Relaxed point defects in W (Pm-3n)

Each is one defect in a periodic cell, named by the atoms that it adds and removes. Nearby atoms may have rearranged, and its site needn't be the most stable one. Unless it was free, the lattice is the bulk crystal's, which may come from another functional.

Ga in place of one W atom (GaW63), relaxed in r2SCAN:
64
Lattice="10.108 0 0 0 10.108 0 0 0 10.108" pbc="T T T"
Ga 0.005 0.003 0.002
W 5.059 0.002 0.001
W 2.518 1.272 0.001
W 7.598 1.271 0.001
W 2.537 3.8 0.001
W 7.579 3.8 0.001
W 0.004 5.057 0.001
W 5.058 5.056 0.001
W 2.536 6.314 0.002
W 7.579 6.312 0.001
W 2.518 8.842 0.001
W 7.599 8.841 0.001
W 0.004 2.516 1.271
W 5.058 2.529 1.263
W 0.003 7.597 1.271
W 5.058 7.584 1.263
W 1.275 0.002 2.515
W 3.802 0.002 2.535
W 6.316 0.002 2.534
W 8.844 0.002 2.514
W 2.532 2.53 2.529
W 7.585 2.53 2.529
W 1.265 5.056 2.528
W 3.789 5.056 2.532
W 6.324 5.056 2.532
W 8.849 5.056 2.528
W 2.531 7.583 2.529
W 7.584 7.582 2.529
W 0.004 2.535 3.799
W 5.058 2.533 3.788
W 0.004 7.578 3.799
W 5.058 7.579 3.788
W 0.004 0.002 5.056
W 5.058 0.002 5.055
W 2.53 1.264 5.056
W 7.586 1.263 5.055
W 2.535 3.788 5.056
W 7.581 3.788 5.055
W 0.004 5.056 5.055
W 5.058 5.056 5.055
W 2.534 6.323 5.056
W 7.581 6.323 5.055
W 2.531 8.848 5.056
W 7.586 8.848 5.055
W 0.004 2.535 6.313
W 5.058 2.533 6.323
W 0.004 7.578 6.312
W 5.058 7.579 6.322
W 1.274 0.002 7.596
W 3.802 0.002 7.577
W 6.315 0.002 7.577
W 8.843 0.002 7.597
W 2.532 2.53 7.582
W 7.584 2.53 7.582
W 1.265 5.056 7.583
W 3.789 5.056 7.579
W 6.324 5.056 7.579
W 8.849 5.056 7.583
W 2.531 7.583 7.582
W 7.584 7.582 7.582
W 0.004 2.516 8.841
W 5.058 2.529 8.847
W 0.003 7.598 8.84
W 5.058 7.584 8.847
